Relaxed point defects in CuC2N3 (Cmcm)

Each is one defect in a periodic cell, named by the atoms that it adds and removes. Nearby atoms may have rearranged, and its site needn't be the most stable one. Unless it was free, the lattice is the bulk crystal's, which may come from another functional.

One interstitial Co atom (C36CoCu18N54, charge -1, atomic moments summing to 1.9 μB), loosely relaxed in r2SCAN+rVV10:
109
Lattice="5.0557 -8.6858 0 -5.0557 -8.6858 0 0 0 -15.6106" pbc="T T T"
Cu -1.673 -8.587 -15.58
Cu 1.216 -15.105 -15.365
Cu 0.511 -6.42 -15.302
Cu 3.405 -11.268 -15.063
N 0.018 -16.322 -14.315
N 1.686 -7.657 -14.26
N -1.669 -13.617 -14.195
N -3.427 -10.804 -14.078
N 0.093 -10.804 -14.064
N 1.646 -13.815 -14.032
N 0.094 -5.138 -13.961
N -1.674 -7.899 -13.921
Co 3.395 -8.894 -13.722
N 3.417 -10.856 -13.31
C -0.284 -16.45 -13.089
C -1.687 -13.294 -13.07
C -3.433 -10.468 -12.955
C 2.002 -7.8 -13.038
C 1.658 -13.441 -12.919
C 0.027 -10.467 -12.943
C -1.681 -7.573 -12.795
C 0.046 -4.763 -12.849
C 3.327 -10.139 -12.297
N 0.134 -15.824 -11.989
N -1.709 -12.752 -11.906
N 1.574 -7.199 -11.933
N 1.667 -12.872 -11.761
N -3.44 -9.923 -11.796
N -0.064 -9.927 -11.784
N -0.004 -4.195 -11.692
N -1.688 -7.043 -11.631
N 3.233 -9.988 -11.017
C -0.014 -16.252 -10.796
C -1.701 -13.366 -10.777
C -3.426 -10.512 -10.658
C 1.701 -7.596 -10.73
C 1.655 -13.462 -10.623
C -0.013 -10.515 -10.647
C 0.003 -4.787 -10.554
C -1.691 -7.645 -10.501
C 3.31 -10.755 -10.012
N -1.699 -13.765 -9.677
N -0.01 -16.513 -9.647
N -3.406 -10.896 -9.552
N 1.662 -7.803 -9.569
N 1.651 -13.826 -9.508
N 0.004 -10.901 -9.541
N -1.694 -8.043 -9.399
N -0.007 -5.154 -9.44
N 3.36 -11.251 -8.946
Cu 3.363 -5.864 -8.055
Cu -0.032 -17.177 -7.983
Cu -0.005 -11.62 -7.897
Cu 1.682 -8.497 -7.919
Cu 1.685 -2.934 -7.912
Cu -3.354 -5.788 -7.826
Cu -0.044 -5.82 -7.768
Cu -1.685 -8.737 -7.747
Cu -1.682 -3.346 -7.334
N 3.363 -6.477 -6.368
N -0.003 -0.594 -6.362
N 1.682 -9.3 -6.308
N 1.694 -3.614 -6.255
N -0.005 -12.292 -6.237
N -3.359 -6.454 -6.151
N -1.682 -9.42 -6.089
N -0.031 -6.484 -6.092
N -1.676 -3.822 -5.612
C 3.366 -6.832 -5.251
C 0.035 -0.999 -5.263
C 1.661 -9.71 -5.211
C 0.022 -12.66 -5.125
C 1.674 -3.976 -5.142
C -1.678 -9.788 -4.977
C -3.341 -6.803 -5.031
C -0.032 -6.82 -4.967
C -1.67 -4.032 -4.46
N 1.628 -10.315 -4.078
N 3.367 -7.404 -4.102
N 0.095 -1.599 -4.129
N 0.046 -13.238 -3.979
N 1.656 -4.548 -3.993
N -3.316 -7.381 -3.889
N -1.67 -10.363 -3.828
N -0.038 -7.388 -3.82
N -1.658 -4.474 -3.26
C 3.372 -6.82 -2.958
C -0.002 -1.048 -2.972
C 1.691 -9.756 -2.922
C 0.081 -12.661 -2.831
C 1.636 -3.966 -2.848
C -1.677 -9.768 -2.69
C -3.385 -6.885 -2.702
C 0.035 -6.88 -2.639
C -1.663 -3.83 -2.152
N -0.077 -0.707 -1.855
N 1.739 -9.409 -1.806
N 3.378 -6.442 -1.85
N 0.112 -12.288 -1.721
N 1.62 -3.589 -1.74
N -1.682 -9.379 -1.585
N -3.438 -6.621 -1.56
N 0.097 -6.607 -1.499
N -1.665 -3.37 -1.075
Cu -1.675 -14.392 -0.207
Cu 1.918 -8.654 -0.17
Cu 4.81 -8.648 -0.211
Cu 0.145 -11.554 -0.082
Cu 1.6 -2.863 -0.098

One interstitial Co atom (C36CoCu18N54, charge -3), loosely relaxed in r2SCAN+rVV10:
109
Lattice="5.0557 -8.6858 0 -5.0557 -8.6858 0 0 0 -15.6106" pbc="T T T"
Cu 4.682 -8.411 -15.596
Cu -0.335 -12.216 -15.503
Cu -1.73 -8.664 -15.55
Cu 1.992 -8.434 -15.546
Cu 2.017 -3.538 -15.547
Cu 3.369 -11.198 -15.287
Cu -3.7 -6.415 -15.229
Cu 0.32 -6.408 -15.179
N -1.7 -13.518 -14.727
N -3.434 -11.016 -14.175
N 0.038 -11.014 -14.122
N 0.359 -16.412 -14.032
N 1.286 -7.747 -13.969
N 1.682 -13.771 -13.891
N -1.713 -7.942 -13.905
N 0.001 -5.089 -13.836
Co 3.348 -7.126 -13.74
N 3.368 -10.632 -13.584
C -1.703 -13.956 -13.502
C -3.397 -10.609 -13.076
C -0.005 -10.607 -13.023
C -0.176 -16.097 -12.9
C 1.846 -7.422 -12.852
C 1.685 -13.387 -12.782
C -1.698 -7.57 -12.796
C -0.011 -4.705 -12.727
N -1.698 -13.136 -12.421
C 3.367 -10.358 -12.446
N -3.371 -10.005 -11.94
N -0.052 -10.005 -11.886
N 0.44 -15.912 -11.708
N -1.68 -6.999 -11.651
N 1.702 -12.799 -11.63
N 1.258 -7.239 -11.643
N -0.045 -4.119 -11.575
N 3.36 -9.887 -11.255
C -1.689 -13.559 -11.221
C -3.339 -10.526 -10.776
C -0.023 -10.527 -10.723
C 0.131 -16.233 -10.541
C 1.698 -13.387 -10.491
C -1.671 -7.587 -10.518
C 1.581 -7.553 -10.481
C -0.017 -4.71 -10.437
C 3.373 -10.523 -10.151
N -1.679 -13.757 -10.056
N -3.317 -10.825 -9.641
N -0.001 -10.827 -9.587
N -0.025 -16.465 -9.381
N 1.716 -13.755 -9.377
N -1.661 -7.976 -9.412
N 1.762 -7.767 -9.319
N -0.015 -5.081 -9.324
N 3.38 -10.947 -9.056
Cu 3.368 -5.999 -8.49
Cu -3.273 -11.466 -7.964
Cu -0.035 -11.476 -7.913
Cu -1.658 -8.659 -7.752
Cu -4.945 -8.607 -7.776
Cu 1.596 -8.618 -7.728
Cu -3.338 -5.773 -7.716
Cu -0.026 -5.809 -7.67
Cu -1.683 -3.032 -7.433
N 3.383 -6.475 -6.748
N -0.012 -12.165 -6.251
N 1.724 -3.467 -6.302
N 1.578 -9.384 -6.096
N -1.676 -9.307 -6.076
N 0.111 -0.688 -6.141
N -3.351 -6.426 -6.034
N -0.015 -6.448 -5.981
N -1.678 -3.658 -5.75
C 3.384 -6.818 -5.626
C 1.694 -3.863 -5.196
C 0.016 -12.565 -5.148
C -1.675 -9.71 -4.976
C 1.63 -9.704 -4.967
C 0.07 -1.007 -5.011
C -3.36 -6.771 -4.911
C -0.003 -6.784 -4.855
C -1.672 -3.963 -4.619
N 3.392 -7.415 -4.492
N 1.665 -4.484 -4.08
N 0.048 -13.189 -4.032
N -1.666 -10.326 -3.85
N 0.051 -1.554 -3.851
N 1.676 -10.253 -3.809
N -3.371 -7.353 -3.771
N 0.022 -7.36 -3.713
N -1.662 -4.488 -3.449
C 3.356 -6.876 -3.328
C 1.668 -4 -2.883
C 0.024 -12.7 -2.836
C -1.7 -9.778 -2.685
C 1.717 -9.673 -2.656
C -0.049 -0.969 -2.704
C -3.39 -6.849 -2.582
C 0.011 -6.856 -2.525
C -1.673 -3.843 -2.332
N 3.325 -6.56 -2.204
N 0.007 -12.439 -1.694
N 1.672 -3.746 -1.739
N -1.728 -9.419 -1.572
N -0.144 -0.598 -1.596
N 1.77 -9.311 -1.543
N -3.407 -6.593 -1.438
N 0.011 -6.601 -1.38
N -1.681 -3.374 -1.261
Cu 3.322 -6.164 -0.435

One interstitial Co atom (C36CoCu18N54, charge -2, atomic moments summing to 1 μB), loosely relaxed in r2SCAN+rVV10:
109
Lattice="5.0557 -8.6858 0 -5.0557 -8.6858 0 0 0 -15.6106" pbc="T T T"
Cu -1.678 -8.549 -15.587
Cu 1.223 -15.191 -15.365
Cu 0.496 -6.443 -15.298
Cu 3.44 -11.086 -15.081
N 0.048 -16.357 -14.306
N 1.654 -7.661 -14.251
N -1.667 -13.647 -14.189
N 1.645 -13.83 -14.064
N -3.415 -10.795 -14.078
N 0.108 -10.8 -14.057
N 0.091 -5.134 -13.963
N -1.671 -7.896 -13.917
Co 3.364 -8.936 -13.673
N 3.489 -11.034 -13.253
C -0.354 -16.451 -13.102
C -1.685 -13.3 -13.072
C -3.432 -10.454 -12.957
C 2.028 -7.788 -13.042
C 1.649 -13.459 -12.949
C 0.047 -10.455 -12.939
C -1.682 -7.569 -12.792
C 0.053 -4.765 -12.85
C 3.326 -10.2 -12.326
N 0.074 -15.8 -12
N -1.709 -12.739 -11.914
N 1.6 -7.156 -11.934
N 1.635 -12.904 -11.785
N -3.434 -9.91 -11.797
N -0.054 -9.914 -11.781
N 0.027 -4.218 -11.681
N -1.695 -7.041 -11.626
N 3.215 -10.078 -11.019
C -0.064 -16.237 -10.814
C -1.703 -13.355 -10.786
C -3.431 -10.5 -10.661
C 1.725 -7.573 -10.74
C 1.632 -13.486 -10.646
C 0.005 -10.503 -10.646
C -1.696 -7.644 -10.499
C 0.024 -4.811 -10.549
C 3.309 -10.817 -10.007
N -0.039 -16.506 -9.664
N -1.703 -13.756 -9.687
N -3.412 -10.886 -9.555
N 1.683 -7.799 -9.58
N 1.634 -13.841 -9.527
N 0.019 -10.894 -9.542
N -1.7 -8.045 -9.398
N 0.006 -5.173 -9.433
N 3.36 -11.281 -8.921
Cu 3.345 -5.913 -8.09
Cu -0.07 -17.203 -8.015
Cu 0.017 -11.618 -7.901
Cu 1.73 -8.517 -7.941
Cu 1.667 -2.93 -7.918
Cu -3.36 -5.785 -7.841
Cu -0.054 -5.829 -7.76
Cu -1.687 -8.739 -7.747
Cu -1.683 -3.358 -7.309
N 3.358 -6.473 -6.381
N -0.009 -0.585 -6.379
N 1.693 -9.294 -6.317
N 1.688 -3.606 -6.259
N 0.002 -12.284 -6.237
N -3.36 -6.443 -6.162
N -1.682 -9.417 -6.087
N -0.04 -6.485 -6.085
N -1.676 -3.821 -5.587
C 3.365 -6.819 -5.261
C 0.034 -0.978 -5.275
C 1.666 -9.691 -5.214
C 0.029 -12.648 -5.124
C 1.668 -3.966 -5.144
C -1.678 -9.782 -4.974
C -3.336 -6.789 -5.041
C -0.041 -6.819 -4.959
C -1.669 -4.015 -4.432
N 1.627 -10.289 -4.079
N 3.371 -7.392 -4.113
N 0.102 -1.57 -4.139
N 0.051 -13.224 -3.978
N 1.655 -4.538 -3.995
N -3.305 -7.366 -3.899
N -1.67 -10.354 -3.824
N -0.042 -7.386 -3.812
N -1.656 -4.442 -3.225
C 3.374 -6.826 -2.959
C 0.009 -1.019 -2.978
C 1.679 -9.726 -2.921
C 0.1 -12.648 -2.828
C 1.618 -3.955 -2.849
C -1.679 -9.754 -2.686
C -3.368 -6.866 -2.711
C 0.024 -6.865 -2.633
C -1.658 -3.771 -2.127
N -0.056 -0.683 -1.859
N 1.714 -9.377 -1.805
N 3.378 -6.47 -1.844
N 0.142 -12.271 -1.721
N 1.588 -3.573 -1.743
N -1.685 -9.359 -1.584
N -3.416 -6.6 -1.57
N 0.085 -6.585 -1.495
N -1.655 -3.286 -1.062
Cu 4.738 -8.723 -0.169
Cu 0.209 -11.547 -0.076
Cu 1.984 -8.716 -0.128
Cu 3.377 -5.857 -0.148
Cu 1.544 -2.853 -0.096

One interstitial Co atom (C36CoCu18N54, atomic moments summing to 1.1 μB), loosely relaxed in r2SCAN+rVV10:
109
Lattice="5.0557 -8.6858 0 -5.0557 -8.6858 0 0 0 -15.6106" pbc="T T T"
Cu -1.683 -8.655 -15.558
Cu 1.275 -14.919 -15.341
Cu 0.434 -6.157 -15.304
Cu -1.558 -2.884 -15.022
N -0.054 -16.269 -14.386
N 1.79 -7.551 -14.319
N -1.66 -13.518 -14.232
N -3.429 -10.777 -14.106
N 0.135 -10.774 -14.076
N 1.638 -13.8 -13.91
N -1.677 -7.914 -13.921
Co 3.324 -8.901 -13.844
N 0.096 -5.095 -13.841
N 3.493 -10.784 -13.402
C -0.286 -16.417 -13.166
C -1.683 -13.243 -13.093
C 1.943 -7.723 -13.087
C -3.428 -10.453 -12.978
C 0.058 -10.452 -12.95
C 1.653 -13.421 -12.799
C -1.692 -7.575 -12.797
C 0.04 -4.731 -12.727
C 3.355 -10.179 -12.337
N 0.041 -15.858 -12.027
N 1.555 -7.194 -11.957
N -1.715 -12.741 -11.912
N -3.443 -9.914 -11.816
N -0.035 -9.918 -11.789
N 1.676 -12.84 -11.651
N -1.712 -7.032 -11.637
N -0.035 -4.159 -11.578
N 3.259 -9.974 -11.079
C -0.041 -16.3 -10.833
C -1.706 -13.371 -10.793
C 1.657 -7.626 -10.759
C -3.399 -10.501 -10.676
C -0.021 -10.509 -10.651
C 1.661 -13.439 -10.514
C -1.708 -7.636 -10.504
C -0.023 -4.76 -10.443
C 3.324 -10.707 -10.041
N 0.002 -16.544 -9.683
N -1.706 -13.789 -9.699
N -3.365 -10.88 -9.568
N 1.614 -7.86 -9.607
N -0.029 -10.894 -9.544
N 1.653 -13.83 -9.409
N -1.708 -8.035 -9.403
N -0.028 -5.153 -9.339
N 3.351 -11.184 -8.969
Cu 3.365 -5.828 -8.052
Cu 0.012 -17.179 -8.006
Cu -3.311 -11.608 -7.928
Cu -0.06 -11.611 -7.9
Cu 1.62 -8.517 -7.937
Cu -1.689 -8.734 -7.751
Cu -0.063 -5.86 -7.685
Cu -3.37 -5.832 -7.747
Cu -1.689 -3.291 -7.36
N 3.365 -6.479 -6.378
N 0.017 -0.606 -6.388
N 1.667 -9.31 -6.317
N 1.712 -3.623 -6.277
N -0.014 -12.301 -6.245
N -1.682 -9.42 -6.09
N -3.36 -6.51 -6.08
N -0.04 -6.536 -6.019
N -1.68 -3.83 -5.655
C 3.373 -6.831 -5.261
C 0.033 -1.025 -5.294
C 1.673 -9.73 -5.222
C 1.683 -3.984 -5.164
C 0.023 -12.665 -5.133
C -1.675 -9.791 -4.979
C -3.343 -6.861 -4.962
C -0.028 -6.879 -4.899
C -1.671 -4.069 -4.508
N 0.071 -1.635 -4.164
N 1.671 -10.338 -4.09
N 3.382 -7.393 -4.105
N 0.066 -13.237 -3.984
N 1.652 -4.552 -4.013
N -1.663 -10.37 -3.832
N -3.304 -7.437 -3.817
N -0.032 -7.444 -3.748
N -1.661 -4.539 -3.318
C 3.385 -6.794 -2.97
C -0.023 -1.093 -3.005
C 1.709 -9.781 -2.935
C 1.639 -3.967 -2.87
C 0.088 -12.655 -2.839
C -1.676 -9.792 -2.686
C -3.403 -6.935 -2.64
C 0.075 -6.928 -2.581
C -1.646 -3.951 -2.182
N 3.388 -6.402 -1.865
N -0.097 -0.76 -1.884
N 1.74 -9.432 -1.817
N 1.626 -3.591 -1.76
N 0.109 -12.283 -1.728
N -1.683 -9.423 -1.573
N -3.482 -6.662 -1.5
N 0.172 -6.646 -1.444
N -1.627 -3.567 -1.075
Cu -1.653 -14.258 -0.261
Cu 4.884 -8.558 -0.314
Cu 1.789 -8.498 -0.273
Cu 0.139 -11.535 -0.093
Cu 1.615 -2.844 -0.126

One interstitial Co atom (C36CoCu18N54, charge +2, atomic moments summing to 1 μB), loosely relaxed in r2SCAN+rVV10:
109
Lattice="5.0557 -8.6858 0 -5.0557 -8.6858 0 0 0 -15.6106" pbc="T T T"
Cu -3.348 -5.766 -15.542
Cu -0.052 -5.766 -15.518
Cu -1.685 -2.927 -15.476
Cu -0.028 -0.106 -15.432
Cu 1.605 -8.857 -15.305
N -1.709 -13.454 -14.508
Co 3.229 -6.691 -14.342
N -3.511 -10.7 -14.156
N 0.084 -10.682 -14.118
N -1.752 -7.875 -13.982
N -0.204 -16.581 -13.861
N 1.585 -13.747 -13.894
N -0.008 -5.068 -13.864
N 3.331 -10.845 -13.849
N 1.727 -7.919 -13.744
C -1.753 -13.529 -13.288
C -3.467 -10.429 -13.012
C -0.03 -10.436 -12.973
C -1.764 -7.545 -12.856
C 1.593 -13.38 -12.78
C -0.089 -16.288 -12.712
C 3.308 -10.499 -12.727
C -0.044 -4.703 -12.749
C 1.601 -7.614 -12.599
N -1.775 -12.96 -12.128
N -3.452 -9.913 -11.841
N -0.143 -9.936 -11.801
N -1.779 -7 -11.695
N 0.052 -15.779 -11.563
N 1.575 -12.811 -11.631
N 3.272 -9.924 -11.579
N -0.071 -4.135 -11.6
N 1.438 -7.101 -11.456
C -1.756 -13.474 -10.949
C -3.402 -10.51 -10.706
C -0.1 -10.524 -10.661
C -1.755 -7.596 -10.559
C 1.623 -13.382 -10.482
C 0.006 -16.353 -10.417
C 3.309 -10.504 -10.432
C -0.082 -4.704 -10.45
C 1.544 -7.666 -10.31
N -1.741 -13.753 -9.81
N -3.353 -10.894 -9.602
N -0.095 -10.899 -9.553
N -1.742 -7.985 -9.454
N 1.649 -13.746 -9.368
N 0.003 -16.74 -9.313
N 3.334 -10.875 -9.321
N -0.083 -5.067 -9.335
N 1.596 -8.055 -9.209
Cu -1.687 -14.413 -8.134
Cu -3.329 -11.588 -7.947
Cu -0.043 -11.594 -7.9
Cu -1.714 -8.7 -7.803
Cu -3.334 -5.791 -7.727
Cu -0.095 -5.808 -7.694
Cu -1.679 -2.92 -7.677
Cu 0.043 -0.117 -7.683
Cu 1.627 -8.815 -7.587
N 3.405 -6.497 -6.496
N 1.72 -3.599 -6.292
N 0.031 -12.286 -6.245
N -1.66 -9.411 -6.151
N 0.012 -6.562 -6.06
N -3.327 -6.541 -6.091
N -1.647 -3.655 -6.036
N 0.056 -0.83 -6.039
N 1.703 -9.52 -5.941
C 3.43 -6.879 -5.386
C 1.732 -3.96 -5.179
C 0.07 -12.652 -5.136
C -1.63 -9.775 -5.039
C -3.316 -6.9 -4.975
C 0.049 -6.917 -4.943
C -1.624 -4.015 -4.921
C 0.064 -1.15 -4.913
C 1.739 -9.837 -4.815
N 3.465 -7.446 -4.233
N 0.141 -13.214 -3.983
N 1.735 -4.519 -4.024
N -1.586 -10.347 -3.887
N -3.3 -7.462 -3.822
N 0.108 -7.473 -3.788
N -1.592 -4.583 -3.772
N 0.077 -1.694 -3.753
N 1.808 -10.376 -3.654
C 3.429 -6.822 -3.108
C 1.744 -3.973 -2.876
C 0.061 -12.674 -2.835
C -1.64 -9.765 -2.744
C -3.324 -6.879 -2.68
C 0.058 -6.888 -2.648
C -1.624 -4.018 -2.622
C 0.042 -1.128 -2.607
C 1.72 -9.823 -2.505
N 3.406 -6.37 -2.027
N -0.043 -12.384 -1.694
N 1.803 -3.679 -1.733
N -1.676 -9.398 -1.629
N -3.336 -6.5 -1.57
N 0.021 -6.504 -1.541
N -1.643 -3.668 -1.503
N 0.043 -0.811 -1.475
N 1.633 -9.521 -1.372
Cu -1.67 -13.717 -0.726
Cu -3.445 -11.444 -0.182
Cu 0.099 -11.47 -0.129
Cu -1.731 -8.608 -0.013
